Relaxed structures from a DFT study of cyclo[CH(CH2CH3)CH2CH2CH2CH2] adsorbed on Ni-terminated δ-Ni2Si(100) (axes b < a < c)

They can include metastable forms and reference structures, such as a clean host or a free molecule. Learned potentials proposed many of the starting structures, and made any amorphous part.

A slab (C7H14Ni48Si24), relaxed in rev-vdW-DF2 with the first 32 atoms held:
93
Lattice="10.2355 0 0 -0.551 10.2207 0 0 0 25" pbc="T T F"
Ni 0.311 1.679 6
Ni 7.85 4.234 6
Ni 5.154 6.789 6
Ni 2.457 9.344 6
Ni 4.737 0.949 6.646
Ni 2.041 3.504 6.646
Ni 9.58 6.059 6.646
Ni 6.883 8.614 6.646
Si 9.008 0.055 6.872
Si 6.311 2.61 6.872
Si 3.615 5.165 6.872
Si 0.918 7.72 6.872
Si 2.542 1.332 7.232
Si -0.155 3.887 7.232
Si 7.384 6.443 7.232
Si 4.687 8.998 7.232
Ni 8.507 2.226 7.459
Ni 5.81 4.782 7.459
Ni 3.114 7.337 7.459
Ni 0.417 9.892 7.459
Ni 6.777 0.401 8.104
Ni 4.081 2.956 8.104
Ni 1.384 5.511 8.104
Ni 8.923 8.067 8.104
Ni 0.762 2.154 8.508
Ni 8.3 4.709 8.508
Ni 5.604 7.264 8.508
Ni 2.907 9.819 8.508
Ni 9.268 0.329 9.154
Ni 6.571 2.884 9.154
Ni 3.874 5.439 9.154
Ni 1.178 7.994 9.154
Si 2.302 3.774 9.32
Si 9.835 6.335 9.318
Si 5.001 1.222 9.353
Si 7.141 8.892 9.354
Si 8.729 2.461 9.794
Si 6.035 5.016 9.789
Si 3.342 7.578 9.783
Si 0.639 10.13 9.789
Ni 2.777 1.576 9.919
Ni 0.078 4.134 9.904
Ni 7.614 6.691 9.919
Ni 4.922 9.246 9.935
Ni 7.194 0.841 10.544
Ni 1.798 5.948 10.544
Ni 4.5 3.39 10.554
Ni 9.333 8.51 10.553
Ni 0.342 1.717 11.049
Ni 7.884 4.269 11.049
Ni 5.198 6.83 11.042
Ni 2.494 9.389 11.043
Ni 2.012 3.476 11.543
Ni 9.55 6.033 11.54
Ni 4.715 0.934 11.588
Ni 6.869 8.592 11.589
Si 2.523 1.318 12.244
Ni 8.472 2.192 12.228
Si -0.179 3.867 12.222
Ni 5.784 4.753 12.221
Si 3.547 5.096 12.201
Si 7.371 6.422 12.247
Ni 3.094 7.314 12.206
Si 0.856 7.654 12.197
Ni 0.387 9.867 12.221
Si 6.233 2.537 12.318
Si 4.674 8.985 12.263
Si 8.387 10.196 12.319
Ni 6.737 0.36 12.914
Ni 4.021 2.933 12.928
Ni 1.342 5.475 12.877
Ni 8.904 8.007 12.923
H 1.169 5.481 14.637
H 3.341 3.375 14.797
H 9.523 7.211 14.848
H 1.124 2.719 14.861
H 3.504 5.688 15.407
C 2.894 3.59 15.807
C 1.338 5.476 15.767
H 1.578 7.611 15.845
C 1.439 3.058 15.862
H 9.779 4.191 15.914
C 2.803 5.112 16.031
C 9.69 7.215 15.953
C 0.574 4.257 16.292
C 0.903 6.847 16.27
H 9.44 8.218 16.322
H 8.973 6.499 16.381
H 1.33 2.197 16.537
H 3.558 3.1 16.532
H 3.03 5.352 17.086
H 0.523 4.33 17.395
H 1.056 6.87 17.365

A slab (C7H14Ni48Si24), relaxed in rev-vdW-DF2 with the first 32 atoms held:
93
Lattice="10.2355 0 0 -0.551 10.2207 0 0 0 25" pbc="T T F"
Ni 0.311 1.679 6
Ni 7.85 4.234 6
Ni 5.154 6.789 6
Ni 2.457 9.344 6
Ni 4.737 0.949 6.646
Ni 2.041 3.504 6.646
Ni 9.58 6.059 6.646
Ni 6.883 8.614 6.646
Si 9.008 0.055 6.872
Si 6.311 2.61 6.872
Si 3.615 5.165 6.872
Si 0.918 7.72 6.872
Si 2.542 1.332 7.232
Si -0.155 3.887 7.232
Si 7.384 6.443 7.232
Si 4.687 8.998 7.232
Ni 8.507 2.226 7.459
Ni 5.81 4.782 7.459
Ni 3.114 7.337 7.459
Ni 0.417 9.892 7.459
Ni 6.777 0.401 8.104
Ni 4.081 2.956 8.104
Ni 1.384 5.511 8.104
Ni 8.923 8.067 8.104
Ni 0.762 2.154 8.508
Ni 8.3 4.709 8.508
Ni 5.604 7.264 8.508
Ni 2.907 9.819 8.508
Ni 9.268 0.329 9.154
Ni 6.571 2.884 9.154
Ni 3.874 5.439 9.154
Ni 1.178 7.994 9.154
Si 4.993 1.229 9.342
Si 2.301 3.778 9.35
Si 9.845 6.328 9.337
Si 7.142 8.888 9.304
Si 8.727 2.463 9.789
Si 6.034 5.016 9.791
Si 3.337 7.573 9.791
Si 0.643 10.128 9.786
Ni 2.774 1.58 9.93
Ni 0.079 4.13 9.93
Ni 7.62 6.688 9.9
Ni 4.919 9.248 9.899
Ni 4.497 3.4 10.54
Ni 1.804 5.95 10.539
Ni 7.177 0.842 10.576
Ni 9.341 8.491 10.558
Ni 0.348 1.72 11.043
Ni 7.887 4.277 11.044
Ni 2.498 9.385 11.043
Ni 5.183 6.819 11.053
Ni 6.852 8.589 11.52
Ni 4.721 0.925 11.575
Ni 2.02 3.483 11.581
Ni 9.558 6.036 11.567
Ni 8.48 2.21 12.219
Ni 5.783 4.744 12.23
Si 7.36 6.425 12.209
Ni 3.078 7.308 12.226
Si 4.67 8.975 12.206
Ni 0.397 9.863 12.211
Si 8.394 10.214 12.158
Si 2.528 1.315 12.259
Si 6.24 2.527 12.298
Si -0.17 3.874 12.261
Si 3.547 5.094 12.299
Si 0.841 7.644 12.281
Ni 4.041 2.915 12.905
Ni 1.344 5.472 12.906
Ni 8.863 8.045 12.906
Ni 6.759 0.341 12.951
H 8.349 7.763 14.576
H 6.949 10.218 14.673
H 5.892 7.95 14.89
H 5.719 0.167 15.097
H 8.584 5.31 15.445
C 6.149 10.024 15.445
H 0.225 6.846 15.55
C 8.661 8.121 15.613
H 9.075 9.136 15.552
C 6.103 8.539 15.801
H 6.48 6.007 16.19
C 9.597 7.067 16.197
H 6.997 0.44 16.294
C 8.664 5.862 16.396
C 7.375 7.994 16.451
H 5.252 8.361 16.483
C 7.29 6.475 16.773
H 9.038 5.154 17.149
H -0.249 7.427 17.165
H 7.553 8.553 17.39
H 7.049 6.316 17.834

A slab (C7H14Ni48Si24), relaxed in rev-vdW-DF2 with the first 32 atoms held:
93
Lattice="10.2355 0 0 -0.551 10.2207 0 0 0 25" pbc="T T F"
Ni 0.311 1.679 6
Ni 7.85 4.234 6
Ni 5.154 6.789 6
Ni 2.457 9.344 6
Ni 4.737 0.949 6.646
Ni 2.041 3.504 6.646
Ni 9.58 6.059 6.646
Ni 6.883 8.614 6.646
Si 9.008 0.055 6.872
Si 6.311 2.61 6.872
Si 3.615 5.165 6.872
Si 0.918 7.72 6.872
Si 2.542 1.332 7.232
Si -0.155 3.887 7.232
Si 7.384 6.443 7.232
Si 4.687 8.998 7.232
Ni 8.507 2.226 7.459
Ni 5.81 4.782 7.459
Ni 3.114 7.337 7.459
Ni 0.417 9.892 7.459
Ni 6.777 0.401 8.104
Ni 4.081 2.956 8.104
Ni 1.384 5.511 8.104
Ni 8.923 8.067 8.104
Ni 0.762 2.154 8.508
Ni 8.3 4.709 8.508
Ni 5.604 7.264 8.508
Ni 2.907 9.819 8.508
Ni 9.268 0.329 9.154
Ni 6.571 2.884 9.154
Ni 3.874 5.439 9.154
Ni 1.178 7.994 9.154
Si 4.997 1.223 9.348
Si 2.304 3.775 9.337
Si 9.839 6.334 9.328
Si 7.14 8.892 9.339
Si 8.731 2.464 9.79
Si 6.035 5.019 9.789
Si 3.338 7.573 9.788
Si 0.641 10.129 9.788
Ni 2.776 1.576 9.928
Ni 0.08 4.133 9.912
Ni 7.617 6.691 9.915
Ni 4.92 9.244 9.928
Ni 7.193 0.845 10.539
Ni 4.502 3.395 10.537
Ni 1.8 5.942 10.556
Ni 9.333 8.506 10.555
Ni 0.346 1.72 11.046
Ni 7.884 4.27 11.048
Ni 5.192 6.827 11.045
Ni 2.495 9.386 11.042
Ni 4.716 0.925 11.579
Ni 2.018 3.476 11.565
Ni 9.553 6.032 11.553
Ni 6.859 8.592 11.568
Ni 8.477 2.196 12.224
Si -0.173 3.869 12.231
Ni 5.781 4.75 12.223
Si 7.364 6.425 12.235
Ni 3.089 7.31 12.212
Si 0.847 7.648 12.225
Ni 0.391 9.867 12.212
Si 2.524 1.314 12.26
Si 6.24 2.535 12.296
Si 3.545 5.09 12.259
Si 4.671 8.979 12.259
Si 8.386 10.203 12.275
Ni 6.738 0.357 12.903
Ni 4.038 2.915 12.899
Ni 1.342 5.474 12.911
Ni 8.885 8.025 12.914
H 1.34 5.316 14.717
H 9.109 7.909 14.711
H 9.156 5.6 15.118
H 1.443 7.688 15.314
H 1.573 2.935 15.464
H -0.1 3.48 15.704
C 1.384 5.073 15.826
C 8.978 7.672 15.812
C 0.94 3.633 16.032
C 9.293 6.183 16.044
H 2.448 5.196 16.088
H 7.95 7.965 16.063
H -0.037 9.475 16.169
C 1.067 7.563 16.348
C 0.537 6.127 16.528
C -0.164 8.45 16.548
H 8.611 5.752 16.792
H 1.898 7.797 17.03
H 1.002 3.361 17.098
H 0.546 5.888 17.609
H -0.417 8.517 17.621

A slab (C7H14Ni48Si24), relaxed in rev-vdW-DF2 with the first 32 atoms held:
93
Lattice="10.2355 0 0 -0.551 10.2207 0 0 0 25" pbc="T T F"
Ni 0.311 1.679 6
Ni 7.85 4.234 6
Ni 5.154 6.789 6
Ni 2.457 9.344 6
Ni 4.737 0.949 6.646
Ni 2.041 3.504 6.646
Ni 9.58 6.059 6.646
Ni 6.883 8.614 6.646
Si 9.008 0.055 6.872
Si 6.311 2.61 6.872
Si 3.615 5.165 6.872
Si 0.918 7.72 6.872
Si 2.542 1.332 7.232
Si -0.155 3.887 7.232
Si 7.384 6.443 7.232
Si 4.687 8.998 7.232
Ni 8.507 2.226 7.459
Ni 5.81 4.782 7.459
Ni 3.114 7.337 7.459
Ni 0.417 9.892 7.459
Ni 6.777 0.401 8.104
Ni 4.081 2.956 8.104
Ni 1.384 5.511 8.104
Ni 8.923 8.067 8.104
Ni 0.762 2.154 8.508
Ni 8.3 4.709 8.508
Ni 5.604 7.264 8.508
Ni 2.907 9.819 8.508
Ni 9.268 0.329 9.154
Ni 6.571 2.884 9.154
Ni 3.874 5.439 9.154
Ni 1.178 7.994 9.154
Si 4.995 1.226 9.34
Si 2.301 3.778 9.348
Si 9.844 6.331 9.336
Si 7.143 8.89 9.325
Si 8.73 2.462 9.789
Si 6.034 5.018 9.791
Si 3.337 7.573 9.791
Si 0.639 10.127 9.79
Ni 2.773 1.577 9.928
Ni 0.079 4.131 9.926
Ni 7.619 6.689 9.904
Ni 4.919 9.245 9.911
Ni 4.496 3.398 10.539
Ni 1.804 5.949 10.538
Ni 7.185 0.838 10.556
Ni 9.337 8.497 10.56
Ni 0.348 1.716 11.045
Ni 7.885 4.272 11.046
Ni 2.491 9.381 11.046
Ni 5.186 6.825 11.05
Ni 6.856 8.589 11.548
Ni 4.711 0.925 11.569
Ni 2.018 3.479 11.578
Ni 9.559 6.032 11.563
Ni 8.477 2.197 12.214
Ni 5.779 4.747 12.224
Si 7.364 6.42 12.214
Ni 3.08 7.304 12.225
Si 4.665 8.978 12.228
Ni 0.389 9.861 12.219
Si 8.384 10.2 12.245
Si 2.523 1.312 12.258
Si 6.238 2.533 12.28
Si -0.174 3.867 12.256
Si 3.543 5.089 12.3
Si 0.844 7.642 12.28
Ni 6.736 0.354 12.915
Ni 4.039 2.91 12.904
Ni 1.34 5.466 12.902
Ni 8.873 8.023 12.918
H 6.789 0.135 14.736
H 8.698 7.788 14.724
H 6.218 7.679 14.796
H 9.516 5.501 15.404
H 7.741 5.553 15.407
H 4.338 9.079 15.573
H 8.385 10.044 15.611
C 8.691 7.474 15.816
C 8.642 5.956 15.897
C 6.134 7.824 15.889
C 6.21 10.215 15.86
H 9.646 7.856 16.215
C 5.264 9.053 16.168
H 6.447 0.966 16.264
H 5.726 6.895 16.313
C 7.601 9.749 16.328
C 7.517 8.2 16.463
H 8.633 5.628 16.948
H 4.977 9.083 17.234
H 7.862 10.213 17.291
H 7.526 7.938 17.539

A slab (C7H14Ni48Si24), relaxed in rev-vdW-DF2 with the first 32 atoms held:
93
Lattice="10.2355 0 0 -0.551 10.2207 0 0 0 25" pbc="T T F"
Ni 0.311 1.679 6
Ni 7.85 4.234 6
Ni 5.154 6.789 6
Ni 2.457 9.344 6
Ni 4.737 0.949 6.646
Ni 2.041 3.504 6.646
Ni 9.58 6.059 6.646
Ni 6.883 8.614 6.646
Si 9.008 0.055 6.872
Si 6.311 2.61 6.872
Si 3.615 5.165 6.872
Si 0.918 7.72 6.872
Si 2.542 1.332 7.232
Si -0.155 3.887 7.232
Si 7.384 6.443 7.232
Si 4.687 8.998 7.232
Ni 8.507 2.226 7.459
Ni 5.81 4.782 7.459
Ni 3.114 7.337 7.459
Ni 0.417 9.892 7.459
Ni 6.777 0.401 8.104
Ni 4.081 2.956 8.104
Ni 1.384 5.511 8.104
Ni 8.923 8.067 8.104
Ni 0.762 2.154 8.508
Ni 8.3 4.709 8.508
Ni 5.604 7.264 8.508
Ni 2.907 9.819 8.508
Ni 9.268 0.329 9.154
Ni 6.571 2.884 9.154
Ni 3.874 5.439 9.154
Ni 1.178 7.994 9.154
Si 5.002 1.221 9.348
Si 2.302 3.775 9.319
Si 9.835 6.336 9.324
Si 7.142 8.891 9.353
Si 8.729 2.461 9.793
Si 6.035 5.016 9.789
Si 3.341 7.576 9.784
Si 0.64 10.129 9.79
Ni 2.778 1.576 9.914
Ni 0.077 4.134 9.905
Ni 7.615 6.69 9.922
Ni 4.922 9.244 9.933
Ni 7.195 0.84 10.543
Ni 1.796 5.948 10.547
Ni 9.335 8.509 10.549
Ni 4.499 3.388 10.555
Ni 0.343 1.714 11.05
Ni 7.885 4.268 11.049
Ni 5.196 6.828 11.043
Ni 2.493 9.386 11.044
Ni 2.012 3.473 11.541
Ni 9.552 6.032 11.548
Ni 4.716 0.93 11.581
Ni 6.867 8.59 11.588
Si 2.523 1.312 12.234
Ni 8.473 2.191 12.228
Si -0.178 3.865 12.223
Ni 5.783 4.751 12.22
Si 3.546 5.092 12.204
Si 7.37 6.42 12.249
Ni 3.093 7.31 12.209
Si 0.855 7.649 12.22
Ni 0.386 9.862 12.223
Si 6.235 2.535 12.311
Si 4.672 8.982 12.261
Si 8.386 10.195 12.316
Ni 6.736 0.358 12.912
Ni 4.023 2.925 12.924
Ni 1.344 5.467 12.887
Ni 8.898 8.008 12.918
H 3.4 3.23 14.748
H 1.277 5.338 14.659
H 1.197 2.539 14.821
H 9.608 7.066 14.942
H 3.596 5.508 15.462
C 1.513 2.87 15.824
C 2.967 3.403 15.775
C 1.424 5.296 15.792
H 9.859 4.014 15.87
H 1.669 7.426 15.944
C 9.78 7.028 16.04
C 2.884 4.915 16.057
C 0.647 4.064 16.268
C 0.993 6.649 16.343
H 9.532 8.018 16.449
H 1.406 2.003 16.491
H 3.644 2.881 16.465
H 9.065 6.299 16.451
H 3.102 5.113 17.122
H 0.574 4.108 17.371
H 1.148 6.632 17.438
